Relaxed structures: Fm-3m NaBr(100) on Pm-3m SrTiO3(100)

4 cells of NaBr(100) on 5 of SrTiO3(100), with [01-1] along [012]; the film is strained by +4.7% and +4.7% in the plane and −1.8% along its normal. The learned potential PET-MAD placed the film on the substrate, for up to three pairs of terminations. DFT then relaxed up to 6 Å on each side of the interface, with the rest of the substrate held and the rest of the film rigid, and the same atoms of each slab alone.

The interface (28 Br, 28 Na, 75 O, 25 Sr and 25 Ti atoms), relaxed in r2SCAN+rVV10:
181
Lattice="3.902 7.804 0 -7.804 3.902 0 0 0 51.2" pbc="T T F"
O -1.954 1.948 6.791
O -5.856 5.85 6.791
O -1.954 5.85 6.791
O 1.948 5.85 6.791
O -1.954 9.752 6.791
Sr -7.8 3.904 7
Sr -3.898 3.904 7
Sr 0.004 3.904 7
Sr -3.898 7.806 7
Sr 0.004 7.806 7
O -0.001 1.949 8.737
Ti -1.95 1.952 8.691
O -5.854 3.9 8.736
O -1.952 3.9 8.736
O 1.95 3.9 8.736
Ti -5.852 5.854 8.691
O -3.903 5.851 8.737
Ti -1.95 5.854 8.691
O -0.001 5.851 8.737
Ti 1.952 5.854 8.691
O -1.952 7.802 8.736
O 1.95 7.802 8.736
O -3.903 9.753 8.737
Ti -1.95 9.756 8.691
O -0.001 9.753 8.737
O -1.952 1.949 10.703
Sr -7.802 3.903 10.745
Sr -3.9 3.903 10.745
Sr 0.002 3.903 10.745
O -5.854 5.851 10.703
O -1.952 5.851 10.703
O 1.95 5.851 10.703
Sr -3.9 7.805 10.745
Sr 0.002 7.805 10.745
O -1.952 9.753 10.703
O -3.902 1.951 12.638
Ti -1.951 1.951 12.638
O 0 1.951 12.638
O -5.853 3.902 12.638
O -1.951 3.902 12.638
O 1.951 3.902 12.638
Ti -5.853 5.853 12.638
O -3.902 5.853 12.638
Ti -1.951 5.853 12.638
O 0 5.853 12.638
Ti 1.951 5.853 12.638
O -1.951 7.804 12.638
O 1.951 7.804 12.638
O -3.902 9.755 12.638
Ti -1.951 9.755 12.638
Sr 0 0 14.588
O -1.951 1.951 14.588
Sr -3.902 3.902 14.588
Sr 0 3.902 14.588
O -5.853 5.853 14.588
O -1.951 5.853 14.588
O 1.951 5.853 14.588
Sr -3.902 7.804 14.588
Sr 0 7.804 14.588
O -1.951 9.755 14.588
O -3.902 1.951 16.54
Ti -1.951 1.951 16.54
O 0 1.951 16.54
O -5.853 3.902 16.54
O -1.951 3.902 16.54
O 1.951 3.902 16.54
Ti -5.853 5.853 16.54
O -3.902 5.853 16.54
Ti -1.951 5.853 16.54
O 0 5.853 16.54
Ti 1.951 5.853 16.54
O -1.951 7.804 16.54
O 1.951 7.804 16.54
O -3.902 9.755 16.54
Ti -1.951 9.755 16.54
Sr 0 0 18.491
O -1.951 1.951 18.491
Sr -3.902 3.902 18.491
Sr 0 3.902 18.491
O -5.853 5.853 18.491
O -1.951 5.853 18.491
O 1.951 5.853 18.491
Sr -3.902 7.804 18.491
Sr 0 7.804 18.491
O -1.951 9.755 18.491
Ti -1.973 1.936 20.427
O -3.887 1.953 20.441
O 0.012 1.964 20.431
O -5.838 3.905 20.427
O -1.94 3.91 20.4
Ti -5.878 5.824 20.445
Ti -1.974 5.83 20.388
Ti 1.919 5.836 20.443
O -3.884 5.861 20.442
O 0.008 5.868 20.397
O -1.944 7.804 20.443
O 1.968 7.824 20.445
Ti -1.983 9.731 20.447
O -5.841 7.816 20.455
O -3.898 9.763 20.457
O -1.921 2.024 22.402
Sr -3.951 3.849 22.418
Sr -0.001 3.855 22.417
O -5.84 5.842 22.381
O -1.871 5.804 22.358
O 1.895 5.904 22.397
Sr -3.962 7.784 22.445
Sr -0.003 7.803 22.422
O -1.919 9.767 22.387
Sr 3.87 7.786 22.453
O 1.919 3.942 24.243
O -3.853 5.835 24.23
Ti -1.996 5.821 24.16
O -3.899 9.789 24.236
Ti -1.993 1.903 24.298
O -3.859 1.986 24.329
O 0.055 1.977 24.326
O -5.831 3.906 24.313
Ti -5.886 5.769 24.313
Ti 1.897 5.771 24.318
O -1.902 7.806 24.26
O 1.974 7.865 24.326
Ti -2.062 9.672 24.31
O -1.894 3.973 24.438
O 0.001 5.912 24.416
Na -3.924 3.829 25.97
Na 0.068 3.858 25.995
Na 0.027 7.84 25.993
Na -7.787 3.901 26.409
Br -5.667 5.87 26.92
Br -1.978 9.644 26.927
Br -1.901 2.057 27.017
Br 1.874 5.873 26.98
Br -2.02 5.643 29.588
Br -3.94 11.551 29.848
Na -3.014 8.605 29.913
Na -1.076 2.715 29.986
Br 1.845 3.738 30.038
Na -4.983 4.736 29.963
Na 0.949 6.622 29.972
Br -0.076 9.527 30.026
Br -1.048 2.739 32.841
Br -4.95 4.69 32.841
Na -2.024 5.666 32.841
Br 0.902 6.641 32.841
Na -5.926 7.617 32.841
Br -2.999 8.592 32.841
Na -0.073 9.568 32.841
Na -3.975 11.519 32.841
Na -1.048 2.739 35.735
Na -4.95 4.69 35.735
Br -2.024 5.666 35.735
Na 0.902 6.641 35.735
Br -5.926 7.617 35.735
Na -2.999 8.592 35.735
Br -0.073 9.568 35.735
Br -3.975 11.519 35.735
Br -1.048 2.739 38.628
Br -4.95 4.69 38.628
Na -2.024 5.666 38.628
Br 0.902 6.641 38.628
Na -5.926 7.617 38.628
Br -2.999 8.592 38.628
Na -0.073 9.568 38.628
Na -3.975 11.519 38.628
Br -2.028 5.664 41.512
Br -5.93 7.615 41.512
Br -0.077 9.566 41.512
Br -3.979 11.517 41.512
Na -1.037 2.746 41.55
Na -4.939 4.697 41.55
Na 0.914 6.648 41.55
Na -2.988 8.599 41.55
Na -2.023 5.667 44.365
Na -5.925 7.618 44.365
Na -0.072 9.569 44.365
Na -3.974 11.52 44.365
Br -1.05 2.737 44.48
Br -4.952 4.688 44.48
Br 0.901 6.639 44.48
Br -3.001 8.59 44.48

The strained slab of Fm-3m NaBr(100) alone (28 Br and 28 Na atoms), relaxed in r2SCAN+rVV10:
56
Lattice="3.902 7.804 0 -7.804 3.902 0 0 0 30.72" pbc="T T F"
Br -1.057 2.728 6.615
Br -4.959 4.679 6.615
Br 0.894 6.63 6.615
Br -3.008 8.581 6.615
Na -2.031 5.655 6.729
Na -5.933 7.606 6.729
Na -0.08 9.557 6.729
Na -3.982 11.508 6.729
Na -1.056 2.728 9.547
Na -4.958 4.679 9.547
Na 0.895 6.63 9.547
Na -3.007 8.581 9.547
Br -2.033 5.655 9.584
Br -5.935 7.606 9.584
Br -0.082 9.557 9.584
Br -3.984 11.508 9.584
Br -1.057 2.728 12.467
Br -4.959 4.679 12.467
Na -2.032 5.655 12.467
Br 0.894 6.63 12.467
Na -5.934 7.606 12.467
Br -3.008 8.581 12.467
Na -0.081 9.557 12.467
Na -3.983 11.508 12.467
Na -1.057 2.728 15.361
Na -4.959 4.679 15.361
Br -2.032 5.655 15.361
Na 0.894 6.63 15.361
Br -5.934 7.606 15.361
Na -3.008 8.581 15.361
Br -0.081 9.557 15.361
Br -3.983 11.508 15.361
Br -1.057 2.728 18.254
Br -4.959 4.679 18.254
Na -2.032 5.655 18.254
Br 0.894 6.63 18.254
Na -5.934 7.606 18.254
Br -3.008 8.581 18.254
Na -0.081 9.557 18.254
Na -3.983 11.508 18.254
Br -2.036 5.653 21.139
Br -5.938 7.604 21.139
Br -0.085 9.555 21.139
Br -3.987 11.506 21.139
Na -1.045 2.735 21.176
Na -4.947 4.686 21.176
Na 0.906 6.637 21.176
Na -2.996 8.588 21.176
Na -2.031 5.656 23.991
Na -5.933 7.607 23.991
Na -0.08 9.558 23.991
Na -3.982 11.509 23.991
Br -1.058 2.726 24.105
Br -4.96 4.677 24.105
Br 0.893 6.628 24.105
Br -3.009 8.579 24.105

The interface (28 Br, 28 Na, 75 O, 25 Sr and 25 Ti atoms), relaxed in r2SCAN+rVV10:
181
Lattice="3.902 7.804 0 -7.804 3.902 0 0 0 51.2" pbc="T T F"
O -3.856 1.98 6.69
O 0.046 1.979 6.69
O -5.815 3.937 6.684
O -1.913 3.937 6.684
O -3.856 5.881 6.69
O 0.046 5.881 6.69
O -5.815 7.839 6.684
O -1.913 7.839 6.684
O 1.989 7.839 6.684
O -3.856 9.783 6.69
Ti -2.012 1.904 6.778
Ti -5.914 5.806 6.778
Ti -2.012 5.806 6.778
Ti 1.89 5.806 6.778
Ti -2.012 9.708 6.778
Sr -3.937 3.886 8.518
Sr -0.035 3.886 8.518
Sr -3.937 7.787 8.518
Sr -0.035 7.787 8.518
Sr 3.867 7.787 8.518
O -1.932 1.957 8.618
O -5.834 5.859 8.618
O -1.932 5.859 8.618
O 1.97 5.859 8.618
O -1.932 9.761 8.618
Ti -1.994 1.948 10.586
O -3.88 1.952 10.569
O 0.022 1.952 10.569
O -5.825 3.902 10.569
O -1.923 3.902 10.569
Ti -5.896 5.85 10.586
Ti -1.994 5.85 10.586
Ti 1.908 5.85 10.586
O -3.88 5.854 10.569
O 0.022 5.854 10.569
O -5.825 7.804 10.569
O -1.923 7.804 10.569
O 1.979 7.804 10.569
O -3.88 9.756 10.569
Ti -1.994 9.752 10.586
Sr 0 0 12.508
O -1.951 1.951 12.508
Sr -3.902 3.902 12.508
Sr 0 3.902 12.508
O -5.853 5.853 12.508
O -1.951 5.853 12.508
O 1.951 5.853 12.508
Sr -3.902 7.804 12.508
Sr 0 7.804 12.508
O -1.951 9.755 12.508
O -3.902 1.951 14.459
Ti -1.951 1.951 14.459
O 0 1.951 14.459
O -5.853 3.902 14.459
O -1.951 3.902 14.459
O 1.951 3.902 14.459
Ti -5.853 5.853 14.459
O -3.902 5.853 14.459
Ti -1.951 5.853 14.459
O 0 5.853 14.459
Ti 1.951 5.853 14.459
O -1.951 7.804 14.459
O 1.951 7.804 14.459
O -3.902 9.755 14.459
Ti -1.951 9.755 14.459
Sr 0 0 16.41
O -1.951 1.951 16.41
Sr -3.902 3.902 16.41
Sr 0 3.902 16.41
O -5.853 5.853 16.41
O -1.951 5.853 16.41
O 1.951 5.853 16.41
Sr -3.902 7.804 16.41
Sr 0 7.804 16.41
O -1.951 9.755 16.41
O -3.902 1.951 18.361
Ti -1.951 1.951 18.361
O 0 1.951 18.361
O -5.853 3.902 18.361
O -1.951 3.902 18.361
O 1.951 3.902 18.361
Ti -5.853 5.853 18.361
O -3.902 5.853 18.361
Ti -1.951 5.853 18.361
O 0 5.853 18.361
Ti 1.951 5.853 18.361
O -1.951 7.804 18.361
O 1.951 7.804 18.361
O -3.902 9.755 18.361
Ti -1.951 9.755 18.361
O -1.955 1.953 20.324
Sr -3.903 3.902 20.265
Sr 0.002 3.91 20.261
O -1.973 5.848 20.291
O -5.848 5.851 20.324
O 1.951 5.852 20.284
Sr -3.901 7.804 20.26
Sr -0.004 7.803 20.26
O -1.931 9.757 20.289
Sr -3.905 11.697 20.26
O -5.849 3.897 22.241
O 0.015 5.848 22.181
O -1.952 7.803 22.229
O -3.918 9.755 22.183
O -0.002 1.949 22.292
O -3.906 1.957 22.315
Ti -1.948 1.969 22.313
O -1.957 3.905 22.252
Ti -5.862 5.833 22.314
O -3.898 5.844 22.324
Ti -1.931 5.856 22.301
Ti 1.948 5.852 22.296
O -5.844 7.778 22.291
O 1.94 7.825 22.291
Ti -1.974 9.752 22.296
Sr -3.907 3.9 24.015
Sr 0.027 3.945 24.008
Sr -3.896 7.776 23.999
Sr -0.01 7.835 24.003
Sr 3.87 7.754 24.004
O 1.951 5.846 24.17
O -1.797 5.883 24.177
O -2.096 9.734 24.171
O -1.953 2.048 24.285
O -5.864 5.742 24.282
Na -1.862 2.332 26.631
Na -5.984 5.415 26.625
Br 0.56 3.959 27.116
Br -3.325 6.154 27.069
Br 3.311 7.685 27.109
Br -0.627 9.361 27.073
Na -0.514 6.502 27.308
Na -3.452 9.027 27.338
Br -1.981 2.876 29.957
Na 0.914 3.807 30.028
Br -5.879 4.829 29.961
Na -3.061 5.76 30.017
Na 2.925 7.802 30.024
Na -0.896 9.745 30.019
Br -0.042 6.746 30.059
Br -3.928 8.764 30.067
Na -1.982 2.876 32.92
Br 0.944 3.851 32.92
Na -5.884 4.827 32.92
Br -2.958 5.802 32.92
Na -0.031 6.778 32.92
Br 2.895 7.753 32.92
Na -3.933 8.729 32.92
Br -1.007 9.704 32.92
Br -1.982 2.876 35.813
Na 0.944 3.851 35.813
Br -5.884 4.827 35.813
Na -2.958 5.802 35.813
Br -0.031 6.778 35.813
Na 2.895 7.753 35.813
Br -3.933 8.729 35.813
Na -1.007 9.704 35.813
Na -1.982 2.876 38.706
Br 0.944 3.851 38.706
Na -5.884 4.827 38.706
Br -2.958 5.802 38.706
Na -0.031 6.778 38.706
Br 2.895 7.753 38.706
Na -3.933 8.729 38.706
Br -1.007 9.704 38.706
Br -1.986 2.874 41.591
Na 0.956 3.858 41.629
Br -5.888 4.825 41.591
Na -2.946 5.809 41.629
Br -0.035 6.776 41.591
Na 2.907 7.76 41.629
Br -3.937 8.727 41.591
Na -0.995 9.711 41.629
Na -1.981 2.877 44.443
Na -5.883 4.828 44.443
Na -0.03 6.779 44.443
Na -3.932 8.73 44.443
Br 0.943 3.849 44.558
Br -2.959 5.8 44.558
Br 2.894 7.751 44.558
Br -1.008 9.702 44.558
